Relaxed structures from a DFT study of Ru(acac)3 adsorbed on bare Co(0001)

They can include metastable forms and reference structures, such as a clean host or a free molecule. Learned potentials proposed many of the starting structures, and made any amorphous part.

A slab (C15Co112H21O6Ru, net moment 200.1 μB), relaxed in r2SCAN+rVV10 with the first 56 atoms held:
155
Lattice="13.0347 0 0 -6.5174 11.2884 0 0 0 30" pbc="T T F"
Co 3.724 0.537 5
Co 10.242 0.537 5
Co -0.466 1.344 5
Co 6.052 1.344 5
Co 1.862 2.15 5
Co 8.38 2.15 5
Co 4.19 2.957 5
Co 10.707 2.957 5
Co 0 3.763 5
Co 6.517 3.763 5
Co 2.328 4.569 5
Co 8.845 4.569 5
Co -1.862 5.375 5
Co 4.655 5.375 5
Co 0.466 6.182 5
Co 6.983 6.182 5
Co -3.724 6.988 5
Co 2.793 6.988 5
Co -1.397 7.794 5
Co 5.121 7.794 5
Co 0.931 8.601 5
Co 7.448 8.601 5
Co -3.259 9.407 5
Co 3.259 9.407 5
Co -0.931 10.213 5
Co 5.586 10.213 5
Co -5.121 11.02 5
Co 1.397 11.02 5
Co 5.121 0.269 7.001
Co 11.638 0.269 7.001
Co 0.931 1.075 7.001
Co 7.448 1.075 7.001
Co 3.259 1.881 7.001
Co 9.776 1.881 7.001
Co -0.931 2.688 7.001
Co 5.586 2.688 7.001
Co 1.397 3.494 7.001
Co 7.914 3.494 7.001
Co 3.724 4.3 7.001
Co 10.242 4.3 7.001
Co -0.466 5.107 7.001
Co 6.052 5.107 7.001
Co 1.862 5.913 7.001
Co 8.38 5.913 7.001
Co -2.328 6.719 7.001
Co 4.19 6.719 7.001
Co 0 7.526 7.001
Co 6.517 7.526 7.001
Co -4.19 8.332 7.001
Co 2.328 8.332 7.001
Co -1.862 9.138 7.001
Co 4.655 9.138 7.001
Co 0.466 9.945 7.001
Co 6.983 9.945 7.001
Co -3.724 10.751 7.001
Co 2.793 10.751 7.001
Co 10.257 0.546 9.046
Co 8.376 2.154 9.046
Co 10.718 2.967 9.05
Co 2.81 6.989 9.037
Co -1.394 7.8 9.04
Co 0.939 8.602 9.037
Co 3.271 9.41 9.045
Co 5.603 10.226 9.049
Co -5.104 11.027 9.049
Co 1.407 11.025 9.044
Co 3.755 0.533 9.088
Co 6.039 1.333 9.1
Co -0.456 1.351 9.051
Co 1.872 2.168 9.057
Co 4.197 2.989 9.084
Co 0.022 3.768 9.063
Co 6.505 3.78 9.084
Co 2.344 4.587 9.139
Co 8.857 4.575 9.051
Co -1.849 5.382 9.056
Co 0.485 6.182 9.054
Co 6.983 6.175 9.069
Co -3.719 6.99 9.055
Co 5.126 7.793 9.057
Co 7.454 8.603 9.053
Co -3.259 9.403 9.054
Co -0.935 10.236 9.082
Co 4.653 5.403 9.159
Co 0.47 9.929 10.946
Co 11.644 0.282 10.982
Co 7.493 1.042 10.975
Co 0.923 1.062 10.962
Co 3.251 1.829 10.95
Co 9.8 1.888 10.957
Co -0.923 2.692 10.971
Co 5.626 2.653 11.008
Co 7.951 3.506 10.953
Co 10.26 4.303 10.982
Co -0.46 5.117 10.963
Co 8.386 5.917 10.979
Co 1.844 5.998 11.043
Co -2.328 6.719 10.979
Co -0.017 7.548 10.951
Co 6.523 7.542 10.966
Co -4.19 8.318 10.98
Co 2.32 8.381 10.973
Co -1.867 9.119 10.966
Co 4.673 9.175 10.96
Co 6.985 9.945 10.975
Co -3.738 10.721 10.98
Co 2.819 10.752 10.954
Co 1.395 3.451 11.066
Co 6.089 5.115 11.109
Co 4.168 6.831 11.09
Co 5.109 0.212 11.24
Co 3.774 4.214 11.183
O 2.406 4.119 12.72
O 4.931 5.095 12.847
O 5.644 2.402 12.929
C 1.952 5.419 12.94
C 4.381 6.358 13.015
C 2.932 6.484 12.986
C 5.806 1.076 13.102
H 7.99 1.174 13.103
H -0.091 4.867 13.344
C 4.691 0.22 13.383
H 2.56 7.41 13.42
H -1.563 10.468 13.561
C 7.157 0.711 13.661
H 6.213 7.251 13.684
H 0.794 10.922 13.693
Ru 4.112 3.42 13.837
C 0.692 5.516 13.757
H 0.318 6.541 13.765
H -3.784 9.841 13.901
C 3.46 0.585 14.025
C 5.157 7.223 13.968
H 4.772 8.243 13.979
H -5.03 11.082 14.17
O 3.136 1.745 14.405
C -4.01 10.778 14.411
H 7.205 1.131 14.672
H 0.888 5.182 14.778
H 5.088 6.798 14.979
O 5.516 3.049 15.239
O 3.059 4.474 15.188
H -3.954 10.626 15.493
C 5.566 3.543 16.411
C 3.433 4.797 16.361
H 2.278 6.584 16.508
H 7.674 3.348 16.63
C 4.62 4.399 16.979
C 2.469 5.684 17.098
C 6.772 3.124 17.201
H 1.514 5.168 17.218
H 6.746 2.043 17.357
H 4.803 4.751 17.984
H 2.845 5.97 18.078
H 6.82 3.621 18.168

A slab (C15Co112H21O6Ru, net moment 199.8 μB), relaxed in r2SCAN+rVV10 with the first 56 atoms held:
155
Lattice="13.0347 0 0 -6.5174 11.2884 0 0 0 30" pbc="T T F"
Co 3.724 0.537 5
Co 10.242 0.537 5
Co -0.466 1.344 5
Co 6.052 1.344 5
Co 1.862 2.15 5
Co 8.38 2.15 5
Co 4.19 2.957 5
Co 10.707 2.957 5
Co 0 3.763 5
Co 6.517 3.763 5
Co 2.328 4.569 5
Co 8.845 4.569 5
Co -1.862 5.375 5
Co 4.655 5.375 5
Co 0.466 6.182 5
Co 6.983 6.182 5
Co -3.724 6.988 5
Co 2.793 6.988 5
Co -1.397 7.794 5
Co 5.121 7.794 5
Co 0.931 8.601 5
Co 7.448 8.601 5
Co -3.259 9.407 5
Co 3.259 9.407 5
Co -0.931 10.213 5
Co 5.586 10.213 5
Co -5.121 11.02 5
Co 1.397 11.02 5
Co 5.121 0.269 7.001
Co 11.638 0.269 7.001
Co 0.931 1.075 7.001
Co 7.448 1.075 7.001
Co 3.259 1.881 7.001
Co 9.776 1.881 7.001
Co -0.931 2.688 7.001
Co 5.586 2.688 7.001
Co 1.397 3.494 7.001
Co 7.914 3.494 7.001
Co 3.724 4.3 7.001
Co 10.242 4.3 7.001
Co -0.466 5.107 7.001
Co 6.052 5.107 7.001
Co 1.862 5.913 7.001
Co 8.38 5.913 7.001
Co -2.328 6.719 7.001
Co 4.19 6.719 7.001
Co 0 7.526 7.001
Co 6.517 7.526 7.001
Co -4.19 8.332 7.001
Co 2.328 8.332 7.001
Co -1.862 9.138 7.001
Co 4.655 9.138 7.001
Co 0.466 9.945 7.001
Co 6.983 9.945 7.001
Co -3.724 10.751 7.001
Co 2.793 10.751 7.001
Co 10.714 2.962 9.046
Co 0.015 3.767 9.042
Co 6.52 3.767 9.042
Co 8.855 4.57 9.04
Co -1.849 5.388 9.04
Co 6.991 6.191 9.046
Co -3.722 6.997 9.04
Co -1.386 7.801 9.045
Co -3.251 9.422 9.041
Co 3.266 9.414 9.024
Co 3.734 0.55 9.055
Co 10.256 0.565 9.059
Co -0.46 1.345 9.063
Co 6.072 1.354 9.083
Co 8.371 2.134 9.083
Co 1.874 2.155 9.055
Co 4.195 2.964 9.056
Co 2.328 4.586 9.083
Co 4.659 5.388 9.062
Co 0.503 6.187 9.084
Co 2.798 6.976 9.101
Co 5.144 7.786 9.059
Co 0.918 8.604 9.059
Co 7.444 8.635 9.083
Co -0.917 10.222 9.063
Co 5.613 10.227 9.101
Co -5.116 11.016 9.082
Co 1.389 11.039 9.1
Co 5.13 0.285 10.982
Co 0.945 1.072 10.982
Co 3.265 1.888 10.993
Co 9.773 1.964 11.027
Co -0.913 2.707 10.957
Co 5.584 2.694 10.981
Co 1.406 3.492 10.98
Co 7.911 3.532 10.956
Co 3.719 4.303 10.983
Co 10.242 4.311 10.963
Co -0.483 5.089 10.954
Co 6.062 5.096 10.957
Co 8.393 5.92 10.964
Co -2.323 6.717 10.963
Co -0.055 7.483 11.03
Co 6.595 7.501 11.03
Co -4.15 8.329 10.954
Co 2.34 8.357 10.954
Co -1.872 9.147 10.957
Co 4.643 9.14 10.955
Co 2.813 10.742 10.956
Co -3.712 10.763 10.98
Co 11.698 0.263 11.058
Co 4.159 6.685 11.059
Co 0.457 10.002 11.059
Co 7.463 1.097 11.181
Co 1.85 5.919 11.185
Co 7 9.934 11.181
O 10.296 0.125 12.549
O 4.727 7.971 12.552
O 1.281 8.858 12.551
C 9.743 1.361 12.93
C 0.493 7.754 12.931
C 6.074 7.826 12.93
C 8.296 1.29 13.204
C 1.29 6.544 13.212
C 6.742 9.113 13.203
Ru 3.263 9.416 13.339
H 7.848 2.257 13.431
H 0.684 5.666 13.435
H 7.803 9.013 13.431
H 11.625 2.195 13.571
H 5.835 5.786 13.582
H -1.173 8.959 13.58
C 10.593 2.107 13.924
C 6.292 6.718 13.927
C -0.576 8.112 13.931
C 7.794 0.267 14.062
H 10.197 3.112 14.072
H 7.36 6.545 14.065
C 2.414 6.634 14.084
H -1.245 7.263 14.08
C 6.111 10.063 14.06
H 5.953 1.35 14.336
H 2.466 4.496 14.321
H -5.059 11.104 14.335
O 3.035 7.697 14.404
O 4.881 10.081 14.385
O 1.882 10.485 14.386
H 0.002 0.785 14.658
H -0.662 10.893 14.668
C -6.066 11.085 14.749
C 6.48 0.493 14.753
H 3.945 5.344 14.842
C 2.858 5.392 14.803
H 10.587 1.571 14.884
H 5.845 7.002 14.89
H -0.106 8.375 14.888
H 6.67 0.66 15.817
H 2.491 5.437 15.833
H -6.022 10.841 15.814

A slab (C15Co112H21O6Ru, net moment 184.9 μB), relaxed in rev-vdW-DF2 with the first 56 atoms held:
155
Lattice="13.0856 0 0 -6.5428 11.3324 0 0 0 30.117" pbc="T T F"
Co 3.738 0.539 5.019
Co 10.282 0.539 5.019
Co -0.468 1.349 5.019
Co 6.076 1.349 5.019
Co 1.869 2.158 5.019
Co 8.413 2.158 5.019
Co 4.206 2.969 5.019
Co 10.749 2.969 5.019
Co 0 3.778 5.019
Co 6.542 3.778 5.019
Co 2.337 4.587 5.019
Co 8.879 4.587 5.019
Co -1.869 5.396 5.019
Co 4.673 5.396 5.019
Co 0.468 6.206 5.019
Co 7.01 6.206 5.019
Co -3.739 7.015 5.019
Co 2.804 7.015 5.019
Co -1.402 7.824 5.019
Co 5.141 7.824 5.019
Co 0.935 8.634 5.019
Co 7.477 8.634 5.019
Co -3.272 9.444 5.019
Co 3.272 9.444 5.019
Co -0.935 10.253 5.019
Co 5.608 10.253 5.019
Co -5.141 11.063 5.019
Co 1.402 11.063 5.019
Co 5.141 0.27 7.028
Co 11.683 0.27 7.028
Co 0.935 1.079 7.028
Co 7.477 1.079 7.028
Co 3.272 1.888 7.028
Co 9.814 1.888 7.028
Co -0.935 2.698 7.028
Co 5.608 2.698 7.028
Co 1.402 3.508 7.028
Co 7.945 3.508 7.028
Co 3.738 4.317 7.028
Co 10.282 4.317 7.028
Co -0.468 5.127 7.028
Co 6.076 5.127 7.028
Co 1.869 5.936 7.028
Co 8.413 5.936 7.028
Co -2.337 6.745 7.028
Co 4.206 6.745 7.028
Co 0 7.555 7.028
Co 6.542 7.555 7.028
Co -4.206 8.364 7.028
Co 2.337 8.364 7.028
Co -1.869 9.174 7.028
Co 4.673 9.174 7.028
Co 0.468 9.984 7.028
Co 7.01 9.984 7.028
Co -3.739 10.793 7.028
Co 2.804 10.793 7.028
Co 4.218 2.97 9.048
Co 2.824 7.012 9.045
Co 3.763 0.524 9.081
Co 10.29 0.546 9.061
Co -0.461 1.35 9.068
Co 6.063 1.337 9.096
Co 1.872 2.166 9.07
Co 8.408 2.163 9.06
Co 10.756 2.972 9.068
Co 0.015 3.774 9.08
Co 6.528 3.794 9.105
Co 2.336 4.596 9.088
Co 8.884 4.588 9.074
Co -1.863 5.396 9.069
Co 4.675 5.407 9.133
Co 0.485 6.199 9.066
Co 7 6.188 9.093
Co -3.738 7.009 9.07
Co -1.398 7.822 9.062
Co 5.144 7.814 9.072
Co 0.939 8.63 9.053
Co 7.484 8.63 9.063
Co -3.268 9.433 9.066
Co 3.279 9.446 9.055
Co -0.936 10.271 9.091
Co 5.618 10.258 9.061
Co -5.127 11.062 9.066
Co 1.409 11.06 9.056
Co 11.689 0.284 11.017
Co 7.513 1.05 10.984
Co 0.925 1.065 11.003
Co 3.258 1.815 10.961
Co 9.832 1.896 10.999
Co -0.928 2.7 11.011
Co 5.622 2.678 11.02
Co 7.972 3.524 11
Co 3.733 4.234 11.014
Co 10.294 4.317 11.016
Co -0.469 5.138 10.993
Co 8.417 5.94 11.018
Co -2.338 6.743 11.015
Co -0.007 7.562 10.991
Co 6.559 7.585 10.992
Co -4.202 8.353 11.01
Co 2.339 8.396 10.986
Co -1.866 9.148 11
Co 4.687 9.212 10.988
Co 0.484 9.956 10.98
Co 7.014 9.989 11.005
Co -3.745 10.761 11.009
Co 2.828 10.796 10.985
Co 1.405 3.478 11.074
Co 1.879 5.998 11.051
Co 4.21 6.826 11.108
Co 5.146 0.223 11.246
Co 6.055 5.153 11.177
O 2.65 4.134 12.725
O 5.777 2.358 12.891
C 2.158 5.431 12.933
C 3.135 6.51 12.989
C 5.859 1.001 13.063
O 5.307 5.268 13.108
C 4.595 6.452 13.063
H 8.047 1.008 13.203
C 4.667 0.233 13.339
H 0.135 4.822 13.406
H 2.725 7.439 13.407
H -1.699 10.503 13.545
H 6.341 7.628 13.572
C 7.16 0.576 13.71
H 0.723 10.815 13.73
Ru 4.384 3.552 13.83
C 0.92 5.49 13.8
H 0.517 6.514 13.829
H 4.796 8.512 13.753
C 5.283 7.532 13.871
H -4.006 10.116 13.93
C 3.497 0.727 14.023
H 1.444 0.162 14.262
O 3.327 1.925 14.416
C -4.101 11.076 14.455
H 7.162 0.975 14.741
H 1.165 5.157 14.821
H 5.269 7.24 14.939
O 5.884 3.26 15.145
O 3.401 4.658 15.188
H -4.012 10.908 15.541
C 6.051 3.894 16.247
H 8.189 3.806 16.256
C 3.877 5.095 16.299
H 2.678 6.87 16.426
C 5.14 4.792 16.82
C 7.354 3.588 16.939
C 2.944 6.006 17.055
H 7.405 2.515 17.181
H 2.01 5.475 17.288
H 5.414 5.249 17.77
H 7.476 4.168 17.861
H 3.393 6.367 17.988

A slab (C15Co112H21O6Ru, net moment 188.4 μB), relaxed in vdW-DF2 with the first 56 atoms held:
155
Lattice="13.4975 0 0 -6.7487 11.6892 0 0 0 31.065" pbc="T T F"
Co 3.856 0.556 5.177
Co 10.606 0.556 5.177
Co -0.483 1.392 5.177
Co 6.267 1.392 5.177
Co 1.928 2.226 5.177
Co 8.678 2.226 5.177
Co 4.339 3.062 5.177
Co 11.087 3.062 5.177
Co 0 3.897 5.177
Co 6.748 3.897 5.177
Co 2.411 4.731 5.177
Co 9.159 4.731 5.177
Co -1.928 5.566 5.177
Co 4.82 5.566 5.177
Co 0.482 6.402 5.177
Co 7.231 6.402 5.177
Co -3.856 7.236 5.177
Co 2.892 7.236 5.177
Co -1.447 8.071 5.177
Co 5.303 8.071 5.177
Co 0.964 8.906 5.177
Co 7.712 8.906 5.177
Co -3.375 9.741 5.177
Co 3.375 9.741 5.177
Co -0.964 10.576 5.177
Co 5.784 10.576 5.177
Co -5.303 11.411 5.177
Co 1.447 11.411 5.177
Co 5.303 0.279 7.249
Co 12.051 0.279 7.249
Co 0.964 1.113 7.249
Co 7.712 1.113 7.249
Co 3.375 1.948 7.249
Co 10.123 1.948 7.249
Co -0.964 2.783 7.249
Co 5.784 2.783 7.249
Co 1.447 3.618 7.249
Co 8.195 3.618 7.249
Co 3.856 4.453 7.249
Co 10.606 4.453 7.249
Co -0.483 5.288 7.249
Co 6.267 5.288 7.249
Co 1.928 6.123 7.249
Co 8.677 6.123 7.249
Co -2.411 6.957 7.249
Co 4.339 6.957 7.249
Co 0 7.793 7.249
Co 6.748 7.793 7.249
Co -4.339 8.628 7.249
Co 2.411 8.628 7.249
Co -1.928 9.462 7.249
Co 4.82 9.462 7.249
Co 0.483 10.298 7.249
Co 7.231 10.298 7.249
Co -3.856 11.133 7.249
Co 2.892 11.133 7.249
Co 3.864 0.546 9.342
Co 1.936 2.226 9.344
Co 8.677 2.236 9.346
Co 0.004 3.897 9.349
Co 0.973 8.897 9.343
Co 7.728 8.908 9.342
Co 3.383 9.747 9.335
Co -0.955 10.567 9.342
Co 5.799 10.585 9.342
Co 1.451 11.409 9.34
Co 10.614 0.565 9.351
Co -0.473 1.395 9.357
Co 6.263 1.412 9.374
Co 4.366 3.07 9.388
Co 11.092 3.067 9.356
Co 6.723 3.913 9.447
Co 2.424 4.746 9.389
Co 9.161 4.732 9.359
Co -1.923 5.568 9.355
Co 0.513 6.393 9.367
Co 7.218 6.377 9.386
Co -3.854 7.232 9.358
Co 2.915 7.22 9.368
Co -1.439 8.062 9.353
Co 5.302 8.057 9.356
Co -3.362 9.733 9.359
Co -5.291 11.411 9.358
Co 4.825 5.572 9.479
Co 5.297 0.23 11.325
Co 7.749 1.094 11.313
Co 3.355 1.87 11.32
Co 10.138 1.956 11.347
Co 1.403 3.579 11.333
Co -0.479 5.297 11.334
Co 0.006 7.79 11.342
Co 6.783 7.838 11.309
Co 2.4 8.673 11.316
Co 4.832 9.524 11.311
Co 0.485 10.289 11.333
Co 7.242 10.312 11.348
Co 2.909 11.141 11.335
Co 12.058 0.298 11.359
Co 0.958 1.098 11.358
Co -0.973 2.783 11.354
Co 8.225 3.627 11.356
Co 3.796 4.344 11.407
Co 10.616 4.459 11.359
Co 8.691 6.127 11.357
Co -2.401 6.959 11.36
Co -4.323 8.623 11.359
Co -1.917 9.446 11.358
Co -3.856 11.101 11.361
Co 5.813 2.72 11.493
Co 1.965 6.15 11.473
Co 4.363 7.087 11.486
Co 6.277 5.314 11.571
O 3.168 4.427 13.38
C 2.535 5.677 13.472
C 3.427 6.826 13.538
H 7.893 1.197 13.568
O 5.602 5.628 13.586
C 4.867 6.816 13.561
O 5.776 2.617 13.796
H 2.97 7.749 13.881
H 0.589 4.9 14.043
H 6.61 8.055 13.967
H 5.064 8.899 14.193
H 0.784 6.638 14.342
C 5.578 7.942 14.307
C 7.309 0.858 14.428
C 1.291 5.671 14.362
H 0.514 11.457 14.435
C 5.94 1.499 14.471
Ru 4.727 4.145 14.817
C 4.959 0.907 15.279
H 7.854 1.19 15.32
H 1.604 5.453 15.388
H 5.611 7.68 15.372
H -1.609 11.568 15.566
H 1.867 0.596 15.71
C 3.794 1.506 15.804
O 3.578 2.78 15.845
O 6.335 3.922 16.09
O 3.894 5.588 16.06
C 2.704 0.649 16.414
H -3.702 11.324 16.613
C 6.472 4.525 17.224
C 4.365 5.91 17.218
H 2.334 1.107 17.333
H 8.613 4.426 17.341
H 3.411 7.829 17.38
C 5.565 5.441 17.789
C 7.752 4.17 17.963
C 3.513 6.917 17.974
H 7.786 3.091 18.136
H 2.509 6.51 18.117
H 5.823 5.84 18.76
H 7.833 4.688 18.917
H 3.938 7.17 18.944

The free adsorbate (C15H21O6Ru, net moment 1 μB), relaxed in rev-vdW-DF2:
43
C15H21O6Ru
Ru 0.042 -0.194 0.116
C -2.132 1.397 -3.198
C -1.208 1.34 -2.008
O -1.1 0.173 -1.479
C -0.557 2.506 -1.572
C 0.329 2.631 -0.489
C 0.942 3.97 -0.169
O 0.695 1.682 0.299
H -1.784 0.693 -3.968
H -2.192 2.402 -3.629
H -3.138 1.072 -2.896
H -0.761 3.415 -2.137
H 2.038 3.893 -0.22
H 0.686 4.256 0.862
H 0.603 4.756 -0.855
C -2.7 1.062 3.137
C -1.431 0.531 2.527
O -1.524 0.269 1.265
C -0.296 0.339 3.32
C 0.918 -0.252 2.907
C 2.009 -0.5 3.916
O 1.183 -0.638 1.719
H -2.584 1.29 4.203
H -3.012 1.971 2.602
H -3.505 0.323 3.011
H -0.383 0.597 4.374
H 2.901 0.082 3.638
H 2.296 -1.562 3.894
H 1.705 -0.227 4.933
C 2.808 -1.53 -2.853
C 1.666 -1.581 -1.875
O 1.586 -0.548 -1.104
C 0.819 -2.693 -1.841
C -0.219 -2.924 -0.912
C -0.963 -4.233 -0.931
O -0.584 -2.109 0.001
H 2.722 -0.624 -3.47
H 2.837 -2.412 -3.503
H 3.759 -1.455 -2.304
H 1.029 -3.493 -2.55
H -0.575 -4.921 -1.692
H -0.895 -4.71 0.057
H -2.029 -4.043 -1.126

The free adsorbate (C15H21O6Ru, net moment 1 μB), relaxed in vdW-DF2:
43
C15H21O6Ru
Ru 0.037 -0.169 0.106
C -2.175 1.48 -3.249
C -1.235 1.411 -2.057
O -1.136 0.235 -1.53
C -0.567 2.575 -1.626
C 0.328 2.709 -0.545
C 0.955 4.061 -0.248
O 0.695 1.769 0.263
H -1.84 0.781 -4.018
H -2.23 2.481 -3.673
H -3.175 1.166 -2.94
H -0.765 3.475 -2.193
H 2.043 3.976 -0.302
H 0.705 4.364 0.771
H 0.622 4.83 -0.943
C -2.729 1.036 3.228
C -1.451 0.517 2.592
O -1.552 0.295 1.317
C -0.313 0.298 3.38
C 0.914 -0.273 2.961
C 2.006 -0.538 3.983
O 1.203 -0.626 1.762
H -2.606 1.233 4.292
H -3.039 1.954 2.724
H -3.528 0.304 3.088
H -0.403 0.525 4.433
H 2.891 0.048 3.725
H 2.292 -1.591 3.947
H 1.693 -0.284 4.995
C 2.852 -1.595 -2.876
C 1.694 -1.625 -1.894
O 1.611 -0.567 -1.147
C 0.85 -2.743 -1.838
C -0.203 -2.967 -0.917
C -0.942 -4.295 -0.931
O -0.596 -2.143 -0.016
H 2.766 -0.71 -3.512
H 2.883 -2.486 -3.501
H 3.792 -1.508 -2.327
H 1.066 -3.547 -2.527
H -0.564 -4.967 -1.7
H -0.845 -4.775 0.045
H -2.005 -4.115 -1.101
